Relaxed surfaces of ScIrSb (F-43m)

Miller indices refer to the conventional cell with roughly a = 6.3 Å. A slab's termination, or an adsorbate's site, needn't be the most stable one. Unless it was free, the lattice is the bulk crystal's, which may come from another functional.

A (111) slab with H added as an adsorbate (HIr6Sb6Sc6), relaxed in RPBE with the first 9 atoms held:
19
Lattice="0 7.8258 0 -6.7773 3.9129 0 0 0 20.4337" pbc="T T F"
Sb -4.518 2.609 6.341
Sb 0 2.609 6.341
Sb -2.259 6.522 6.341
Ir -2.259 1.304 7.122
Ir -4.518 5.217 7.122
Ir 0 5.217 7.122
Sc 0 0 8.045
Sc -2.259 3.913 8.045
Sc -4.518 7.826 8.045
Sb -4.535 5.2 9.885
Sb 0 5.251 9.872
Sb -2.242 9.113 9.885
Ir -2.263 3.911 10.694
Ir -4.515 7.824 10.694
Ir 0 7.776 10.904
Sc 0 2.65 11.549
Sc -2.27 6.495 11.59
Sc -4.508 10.408 11.59
H 0 0.628 12.459

A (111) slab with H added as an adsorbate (HIr6Sb6Sc6), relaxed in RPBE with the first 9 atoms held:
19
Lattice="0 7.8258 0 -6.7773 3.9129 0 0 0 20.4337" pbc="T T F"
Sb -4.518 2.609 6.341
Sb 0 2.609 6.341
Sb -2.259 6.522 6.341
Ir -2.259 1.304 7.122
Ir -4.518 5.217 7.122
Ir 0 5.217 7.122
Sc 0 0 8.045
Sc -2.259 3.913 8.045
Sc -4.518 7.826 8.045
Sb -2.259 1.322 9.871
Sb -4.491 5.215 9.886
Sb -0.028 5.215 9.886
Ir -6.771 3.923 10.7
Ir -4.524 7.836 10.7
Ir -2.259 3.945 10.893
Sc -6.754 6.522 11.584
Sc -2.259 6.538 11.581
Sc -4.541 10.435 11.584
H -2.259 3.255 12.44

A (111) slab with CH3 added as an adsorbate (CH3Ir6Sb6Sc6), relaxed in RPBE with the first 9 atoms held:
22
Lattice="0 7.8258 0 -6.7773 3.9129 0 0 0 20.4337" pbc="T T F"
Sb -4.518 2.609 6.341
Sb 0 2.609 6.341
Sb -2.259 6.522 6.341
Ir -2.259 1.304 7.122
Ir -4.518 5.217 7.122
Ir 0 5.217 7.122
Sc 0 0 8.045
Sc -2.259 3.913 8.045
Sc -4.518 7.826 8.045
Sb -4.544 5.194 9.876
Sb 0 5.26 9.872
Sb -2.233 9.107 9.876
Ir -2.273 3.916 10.688
Ir -4.504 7.828 10.688
Ir 0 7.763 10.947
Sc 0 2.652 11.509
Sc -2.28 6.479 11.573
Sc -4.498 10.392 11.573
C 0 0.823 13.026
H -0.898 1.44 13.293
H -5.879 5.353 13.293
H 0 0.04 13.797

A (111) slab with CH3 added as an adsorbate (CH3Ir6Sb6Sc6), relaxed in RPBE with the first 9 atoms held:
22
Lattice="0 7.8258 0 -6.7773 3.9129 0 0 0 20.4337" pbc="T T F"
Sb -4.518 2.609 6.341
Sb 0 2.609 6.341
Sb -2.259 6.522 6.341
Ir -2.259 1.304 7.122
Ir -4.518 5.217 7.122
Ir 0 5.217 7.122
Sc 0 0 8.045
Sc -2.259 3.913 8.045
Sc -4.518 7.826 8.045
Sb -2.241 1.294 9.864
Sb -4.542 5.196 9.89
Sb -6.771 9.161 9.89
Ir -2.253 3.909 10.693
Ir -4.512 7.823 10.692
Ir -6.753 3.898 10.915
Sc -4.495 2.595 11.558
Sc 0 2.616 11.569
Sc -2.265 6.517 11.57
C -0.592 0.345 13.027
H -0.761 1.404 13.374
H -1.577 7.757 13.388
H -6.647 3.86 13.758

A (111) slab with CH3 added as an adsorbate (CH3Ir6Sb6Sc6), relaxed in RPBE with the first 9 atoms held:
22
Lattice="0 7.8258 0 -6.7773 3.9129 0 0 0 20.4337" pbc="T T F"
Sb -4.518 2.609 6.341
Sb 0 2.609 6.341
Sb -2.259 6.522 6.341
Ir -2.259 1.304 7.122
Ir -4.518 5.217 7.122
Ir 0 5.217 7.122
Sc 0 0 8.045
Sc -2.259 3.913 8.045
Sc -4.518 7.826 8.045
Sb -2.242 1.294 9.889
Sb -4.536 5.207 9.889
Sb 0 5.237 9.889
Ir -2.259 3.913 10.714
Ir -4.518 7.826 10.714
Ir 0 0 10.849
Sc -4.526 2.613 11.591
Sc 0 2.6 11.591
Sc -2.252 6.526 11.591
C 0 0 13.086
H -6.774 4.912 13.589
H -0.867 7.33 13.589
H -5.914 11.236 13.589
